Relaxed point defects in WN4GeSi (R3m)

Each is one defect in a periodic cell, named by the atoms that it adds and removes. Nearby atoms may have rearranged, and its site needn't be the most stable one. Unless it was free, the lattice is the bulk crystal's, which may come from another functional.

C in place of one N atom (CGe12N47Si12W12, charge +1), loosely relaxed in r2SCAN+rVV10:
84
Lattice="-8.8007 -5.0811 0 -8.8007 5.0811 0 2.9336 -3.3874 -10.1526" pbc="T T T"
W -4.466 -5.979 -10.068
W -11.808 -3.418 -10.072
W -8.845 -3.401 -10.136
W -5.893 -3.411 -10.139
W -2.969 -3.415 -10.139
W -10.318 -0.874 -10.129
W -1.5 -0.857 -10.139
N 1.374 -2.561 -9.027
N -5.926 -0.075 -9.028
N -8.819 -5.093 -8.903
N -5.903 -5.099 -8.87
N -2.971 -5.101 -8.867
N -10.306 -2.562 -8.867
N -1.477 -2.556 -8.926
N -7.355 -2.543 -8.922
N -4.417 -2.549 -8.901
N -8.82 -0.01 -8.943
N -2.963 -0.024 -8.876
N -13.488 -2.704 -8.676
C -14.13 -3.075 -7.354
Ge 1.62 -2.45 -7.212
Ge -5.716 0.094 -7.214
Ge -7.225 -2.458 -7.051
Ge -1.344 -2.483 -7.054
Ge -8.696 0.064 -7.077
Ge -5.774 -5.06 -6.99
Ge -8.721 -5.015 -7.022
Ge -2.848 -5.04 -7.002
Ge -10.192 -2.479 -7.001
Ge -4.307 -2.497 -7.021
Ge -2.873 0.077 -6.994
N -7.262 -5.907 -6.372
N -8.688 -3.308 -6.377
N -5.783 -3.341 -6.374
N -2.812 -3.324 -6.378
N -10.154 -0.776 -6.356
N -4.348 -0.787 -6.374
N -1.39 -0.793 -6.378
N -7.181 -0.719 -6.433
N -8.617 1.767 -6.434
N -11.548 -3.362 -6.186
N -13.089 -0.692 -6.182
Ge -13.091 -2.471 -5.808
N -13.23 -2.559 -3.645
N -8.828 -5.098 -3.492
N -5.912 -5.097 -3.457
N -7.369 -2.569 -3.455
N -4.445 -2.573 -3.468
N -1.502 -2.568 -3.508
N -10.295 -2.543 -3.484
N -11.775 -0.011 -3.467
N -8.83 -0.024 -3.476
N -5.9 -0.037 -3.486
N -2.97 -0.03 -3.508
N -7.35 2.507 -3.505
Si -10.3 -4.254 -3.034
Si -7.379 -4.251 -2.962
Si -14.746 -1.686 -2.976
Si -11.718 -1.678 -2.976
Si -8.821 -1.712 -2.981
Si -5.908 -1.734 -2.97
Si -2.971 -1.731 -3.02
Si -13.247 0.829 -2.963
Si -10.295 0.829 -3.006
Si -7.367 0.814 -2.995
Si -4.434 0.77 -3
Si -8.839 3.362 -3.042
N -10.323 -4.238 -1.295
N -11.796 -1.705 -1.255
N -2.995 -1.73 -1.271
N -10.307 0.805 -1.256
N -4.456 0.858 -1.275
N -8.827 3.335 -1.3
N -7.385 -4.264 -1.197
N -14.686 -1.704 -1.245
N -8.817 -1.724 -1.226
N -5.928 -1.739 -1.21
N -13.275 0.82 -1.207
N -7.356 0.806 -1.249
W -2.989 -0.018 -0.051
W -10.308 -2.546 -0.019
W -0.079 -0.049 -0.044
W -10.312 2.5 -0.048
W -7.355 2.503 -0.022

C in place of one N atom (CGe12N47Si12W12, atomic moments summing to 0.7 μB), loosely relaxed in r2SCAN+rVV10:
84
Lattice="-8.8007 -5.0811 0 -8.8007 5.0811 0 2.9336 -3.3874 -10.1526" pbc="T T T"
W -4.466 -5.974 -10.09
W -11.809 -3.421 -10.086
W -8.844 -3.397 -10.126
W -5.89 -3.411 -10.136
W -2.972 -3.419 -10.129
W -10.316 -0.877 -10.126
W -1.498 -0.855 -10.123
N 1.383 -2.568 -9.039
N -5.932 -0.065 -9.042
N -8.815 -5.09 -8.892
N -5.895 -5.106 -8.871
N -2.975 -5.112 -8.867
N -10.316 -2.561 -8.865
N -1.478 -2.561 -8.915
N -7.353 -2.54 -8.919
N -4.42 -2.548 -8.898
N -8.818 -0.012 -8.943
N -2.969 -0.014 -8.868
N -13.464 -2.69 -8.788
C -14.046 -3.031 -7.515
Ge 1.664 -2.476 -7.214
Ge -5.713 0.142 -7.22
Ge -8.697 0.062 -7.076
Ge -5.764 -5.073 -6.982
Ge -2.867 -5.062 -6.989
Ge -8.719 -5.023 -7.014
Ge -10.219 -2.486 -6.988
Ge -7.23 -2.456 -7.048
Ge -4.314 -2.495 -7.019
Ge -1.345 -2.491 -7.045
Ge -2.877 0.087 -6.98
N -7.26 -5.92 -6.386
N -8.696 -3.309 -6.38
N -5.791 -3.345 -6.378
N -2.821 -3.334 -6.382
N -10.154 -0.776 -6.358
N -4.359 -0.785 -6.387
N -1.393 -0.8 -6.374
N -7.176 -0.716 -6.443
N -8.612 1.767 -6.442
N -11.574 -3.357 -6.182
N -13.097 -0.721 -6.177
Ge -13.228 -2.554 -5.832
N -8.829 -5.095 -3.504
N -5.905 -5.103 -3.454
N -7.365 -2.562 -3.462
N -4.444 -2.572 -3.469
N -1.502 -2.566 -3.51
N -13.208 -2.547 -3.461
N -10.294 -2.535 -3.476
N -11.77 -0.012 -3.455
N -8.824 -0.016 -3.474
N -5.891 -0.028 -3.468
N -2.976 -0.024 -3.5
N -7.339 2.513 -3.491
Si -8.832 3.362 -3.051
Si -7.373 -4.251 -2.98
Si -10.305 -4.246 -3.045
Si -14.718 -1.695 -2.953
Si -8.821 -1.707 -2.984
Si -5.903 -1.725 -2.97
Si -2.972 -1.725 -3.019
Si -13.242 0.827 -2.964
Si -10.295 0.83 -3.001
Si -7.359 0.821 -2.99
Si -4.431 0.797 -2.969
Si -11.728 -1.682 -2.946
N -10.338 -4.232 -1.308
N -2.999 -1.73 -1.273
N -10.305 0.803 -1.254
N -8.832 3.326 -1.314
N -7.382 -4.262 -1.224
N -14.692 -1.703 -1.223
N -11.778 -1.692 -1.224
N -8.82 -1.716 -1.232
N -5.921 -1.737 -1.214
N -13.269 0.819 -1.209
N -7.354 0.808 -1.244
N -4.459 0.843 -1.244
W -0.088 -0.053 -0.091
W -10.313 2.499 -0.05
W -10.306 -2.546 -0.013
W -2.989 -0.019 -0.045
W -7.36 2.507 -0.018

C in place of one N atom (CGe12N47Si12W12, charge -1), loosely relaxed in r2SCAN+rVV10:
84
Lattice="-8.8007 -5.0811 0 -8.8007 5.0811 0 2.9336 -3.3874 -10.1526" pbc="T T T"
W -7.335 -5.926 -10.151
W -4.403 -5.925 -10.151
W -11.736 -3.388 -10.151
W -5.865 -3.387 -10.15
W -10.267 -5.925 -10.149
W -1.464 -5.922 -10.147
W -0.002 -3.391 -10.147
W -7.341 -0.842 -10.149
W -4.401 -0.844 -10.15
N -8.8 -5.08 -8.907
N -5.868 -5.081 -8.907
N -2.945 -5.071 -8.904
N -10.265 -2.553 -8.905
N -7.338 -2.553 -8.906
N -13.203 -2.539 -8.908
N -4.401 -2.539 -8.907
N -1.481 -2.536 -8.904
N 1.48 -2.536 -8.905
N -8.802 0 -8.887
N -5.859 0.011 -8.905
N -2.934 0 -8.906
Ge -8.803 -5.079 -7.042
Ge -5.87 -5.08 -7.043
Ge -2.937 -5.079 -7.043
Ge -13.205 -2.54 -7.043
Ge -10.27 -2.541 -7.044
Ge -7.336 -2.542 -7.045
Ge -4.401 -2.541 -7.04
Ge -1.469 -2.539 -7.041
Ge 1.466 -2.539 -7.045
Ge -8.803 0.001 -7.03
Ge -5.868 0.001 -7.045
Ge -2.935 0.001 -7.04
N -7.336 -5.926 -6.366
N -11.738 -3.386 -6.368
N -8.802 -3.386 -6.362
N -5.868 -3.388 -6.367
N -2.934 -3.388 -6.362
N -13.204 -0.847 -6.366
N -10.273 -0.849 -6.362
N -7.331 -0.849 -6.362
N -4.401 -0.847 -6.366
N -1.467 -0.845 -6.366
N -8.801 1.698 -6.363
N -5.869 1.694 -6.362
N -8.804 -5.081 -3.48
N -5.872 -5.081 -3.48
N -13.201 -2.533 -3.48
N -10.269 -2.534 -3.48
N -7.339 -2.542 -3.48
N -4.416 -2.547 -3.525
N -1.452 -2.547 -3.525
N -11.734 0.006 -3.48
N -8.797 0 -3.48
N -5.865 0.001 -3.48
N -2.935 0.021 -3.525
N -7.33 2.54 -3.48
Si -10.276 -4.233 -3.001
Si -7.339 -4.234 -2.998
Si -14.669 -1.691 -2.996
Si -11.735 -1.686 -2.998
Si -8.802 -1.692 -2.998
Si -5.864 -1.697 -3.001
Si -2.934 -1.691 -3.022
Si -7.331 0.847 -2.997
Si -4.395 0.849 -2.999
Si -13.205 0.857 -3.001
Si -10.265 0.856 -3
Si -8.807 3.384 -3.001
N -10.271 -4.227 -1.251
N -5.873 -1.696 -1.252
N -13.209 0.848 -1.251
N -10.264 0.847 -1.25
N -8.799 3.386 -1.252
N -7.335 -4.232 -1.248
N -14.669 -1.692 -1.248
N -11.736 -1.691 -1.249
N -8.803 -1.691 -1.25
C -2.936 -1.691 -1.23
N -7.335 0.85 -1.248
N -4.401 0.855 -1.25
W -8.801 -5.08 -0.001
W -11.736 0.001 0
W -5.869 0.001 0.001
